Relaxed surfaces of KMg3PdAs3O12 (C2/c)

Miller indices refer to the conventional cell with roughly a = 12.2 Å, b = 13.0 Å, c = 6.8 Å, beta = 112.7°. A slab's termination, or an adsorbate's site, needn't be the most stable one. Unless it was free, the lattice is the bulk crystal's, which may come from another functional.

A (110) slab (12 As, 4 K, 12 Mg, 48 O and 4 Pd atoms), relaxed in r2SCAN:
80
Lattice="6.7305 0 0 2.3524 8.5615 0 0 0 32.4085" pbc="T T F"
O 2.446 4.232 7.847
O 6.317 4.305 7.775
K 6.282 7.538 7.791
Mg 4.372 4.411 8.435
As 7.738 4.495 8.689
O 2.643 1.018 9.228
O 4.624 6.136 9.241
O 7.763 6.052 9.316
O 5.377 0.642 9.719
O 4.315 3.185 9.94
O 0.909 3.302 9.965
Mg 0.743 1.242 10.058
As 3.97 1.503 10.119
As 4.427 6.814 10.743
O 3.096 7.847 10.655
Mg 7.865 7.29 10.863
O 5.82 7.668 11.19
O 3.686 1.673 11.81
Pd 4.029 3.651 11.912
O 0.573 1.701 11.986
Pd 7.426 3.719 11.97
O 4.174 5.674 11.992
O 7.775 5.711 12.123
O 7.935 8.322 12.796
Mg 3.529 0.067 13.052
As 0.238 0.606 13.254
O 3.899 8.106 13.455
As 7.406 5.824 13.801
O 3.94 4.003 13.909
O 7.032 4.145 13.914
Mg 4.04 6.075 14.048
O 6.056 6.784 14.125
O 3.392 1.335 14.611
O 6.743 1.396 14.704
O 2.018 6.244 14.732
As 3.62 2.889 15.169
Mg 6.897 3.155 15.693
O 2.231 3.438 15.958
O 4.167 5.712 16.147
K 7.39 8.428 16.095
K 1.693 0.133 16.314
O 4.916 2.849 16.262
O 6.852 5.123 16.451
Mg 2.186 5.407 16.715
As 5.463 5.672 17.24
O 7.065 2.317 17.677
O 2.339 7.166 17.704
O 5.691 7.227 17.798
O 3.027 1.778 18.283
Mg 5.043 2.487 18.36
O 2.051 4.416 18.495
O 5.143 4.559 18.5
As 1.676 2.738 18.607
O 5.184 0.455 18.953
As 8.845 7.955 19.155
Mg 5.554 8.494 19.357
O 1.148 0.24 19.613
O 1.308 2.85 20.285
O 4.909 2.888 20.416
Pd 1.657 4.843 20.438
O 8.51 6.86 20.423
Pd 5.054 4.91 20.496
O 5.397 6.889 20.599
O 3.263 0.894 21.218
Mg 1.218 1.271 21.545
As 4.656 1.748 21.665
O 5.987 0.714 21.753
As 5.113 7.058 22.29
O 8.174 5.26 22.444
Mg 8.34 7.319 22.35
O 4.768 5.377 22.469
O 3.706 7.92 22.69
O 1.32 2.509 23.092
O 4.458 2.425 23.167
O 6.44 7.543 23.18
As 1.345 4.066 23.72
Mg 4.711 4.15 23.974
K 2.801 1.024 24.617
O 2.766 4.256 24.633
O 6.637 4.329 24.562

A (10-1) slab (24 As, 8 K, 24 Mg, 96 O and 8 Pd atoms), relaxed in r2SCAN:
160
Lattice="11.4199 0 0 0 12.9185 0 0 0 30.1833" pbc="T T F"
O 8.949 2.589 7.635
O 3.239 3.87 7.635
K 0.674 0.185 8.501
K 6.384 6.274 8.501
O 9.437 0.084 8.738
O 3.728 6.375 8.738
As 8.879 1.671 8.97
As 3.169 4.788 8.97
O 5.337 8.907 8.974
O 11.047 10.47 8.974
Mg 3.5 8.092 9.444
O 1.463 8.277 9.39
O 7.173 11.101 9.39
Mg 9.21 11.286 9.444
O 7.25 1.536 9.66
O 1.54 4.923 9.66
O 1.934 2.108 9.899
O 7.643 4.352 9.899
Pd 0.334 6.544 9.969
Pd 6.044 12.834 9.969
As 0.296 9.381 10.055
As 6.006 9.997 10.055
O 9.927 2.258 10.226
Mg 6.025 3.101 10.241
Mg 0.315 3.359 10.241
O 4.217 4.201 10.226
O 4.738 1.461 10.306
O 10.448 4.998 10.306
O 10.57 8.151 10.459
O 4.86 11.226 10.459
As 3.11 1.465 10.909
As 8.82 4.995 10.909
O 8.342 6.583 11.182
O 3.672 8.955 11.212
O 9.382 10.423 11.212
O 2.632 12.795 11.182
Mg 8.77 8.469 11.413
O 6.744 9.209 11.356
O 1.034 10.169 11.356
Mg 3.06 10.909 11.413
O 9.896 0.037 12.123
O 4.186 6.422 12.123
Mg 9.591 2.058 12.235
O 0.206 2.739 12.188
O 5.916 3.72 12.188
Mg 3.881 4.402 12.235
O 3.17 2.352 12.366
O 8.88 4.107 12.366
As 3.709 7.941 12.582
As 9.419 11.437 12.582
O 7.68 1.638 12.851
O 1.97 4.821 12.851
K 0.896 0.174 13.227
K 6.606 6.285 13.227
O 2.112 7.993 13.184
O 7.822 11.384 13.184
As 6.566 2.813 13.438
As 0.856 3.647 13.438
O 8.387 8.621 13.351
O 2.677 10.756 13.351
Pd 6.58 0.04 13.45
Pd 0.87 6.419 13.45
Mg 0.881 9.638 13.461
Mg 6.591 9.739 13.461
O 11.029 7.986 13.747
O 4.805 8.627 13.669
O 10.515 10.751 13.669
O 5.319 11.392 13.747
O 5.464 1.622 14.012
O 11.174 4.837 14.012
O 9.983 2.436 14.327
O 4.273 4.023 14.327
Mg 3.524 2.031 14.42
Mg 9.234 4.429 14.42
As 9.473 7.945 14.47
As 3.763 11.433 14.47
O 1.526 2.713 14.666
O 7.236 3.747 14.666
O 3.206 0.054 14.765
O 8.916 6.405 14.765
O 4.892 6.513 15.419
O 10.602 12.865 15.419
O 6.571 9.172 15.517
O 0.861 10.206 15.517
As 10.044 1.485 15.713
As 4.334 4.974 15.713
Mg 4.573 8.49 15.763
Mg 10.283 10.888 15.763
O 9.535 8.896 15.856
O 3.825 10.482 15.856
O 2.634 8.082 16.171
O 8.344 11.296 16.171
O 8.488 1.527 16.436
O 2.778 4.932 16.436
O 3.292 2.168 16.514
O 9.002 4.291 16.514
Mg 7.217 3.179 16.723
Mg 1.507 3.28 16.723
Pd 1.518 6.499 16.733
As 1.532 9.272 16.746
As 7.242 10.106 16.746
Pd 7.228 12.879 16.733
O 11.13 2.162 16.833
O 5.42 4.297 16.833
O 5.986 1.534 17
O 0.276 4.925 17
K 7.201 6.634 16.957
K 1.491 12.744 16.957
O 0.418 8.097 17.333
O 6.128 11.28 17.333
As 4.388 1.482 17.602
As 10.098 4.977 17.602
O 4.927 8.811 17.817
O 10.637 10.566 17.817
Mg 9.927 8.517 17.949
Mg 4.217 10.861 17.949
O 7.891 9.198 17.995
O 2.181 10.18 17.995
O 9.622 6.496 18.061
O 3.912 12.881 18.061
Mg 10.748 2.01 18.77
O 1.354 2.749 18.828
O 7.064 3.71 18.828
Mg 5.038 4.449 18.77
O 11.176 0.123 19.001
O 4.425 2.495 18.971
O 10.135 3.964 18.971
O 5.466 6.336 19.001
As 4.988 7.924 19.274
As 10.698 11.454 19.274
O 8.947 1.692 19.724
O 3.237 4.767 19.724
O 3.359 7.921 19.877
Mg 2.072 9.56 19.942
Mg 7.782 9.818 19.942
O 9.069 11.457 19.877
O 9.59 8.717 19.958
O 3.88 10.66 19.958
As 7.802 2.921 20.129
As 2.092 3.538 20.129
Pd 7.763 0.085 20.215
Pd 2.053 6.374 20.215
O 6.164 8.567 20.284
O 0.454 10.811 20.284
O 0.848 7.996 20.524
O 6.558 11.382 20.524
Mg 4.598 1.633 20.74
Mg 10.308 4.826 20.74
O 6.634 1.818 20.793
O 0.924 4.641 20.793
O 2.76 2.448 21.209
O 8.47 4.011 21.209
As 10.639 8.13 21.214
As 4.929 11.247 21.214
O 10.08 6.543 21.445
O 4.37 12.835 21.445
K 7.423 6.644 21.682
K 1.713 12.734 21.682
O 10.569 9.049 22.548
O 4.859 10.329 22.548
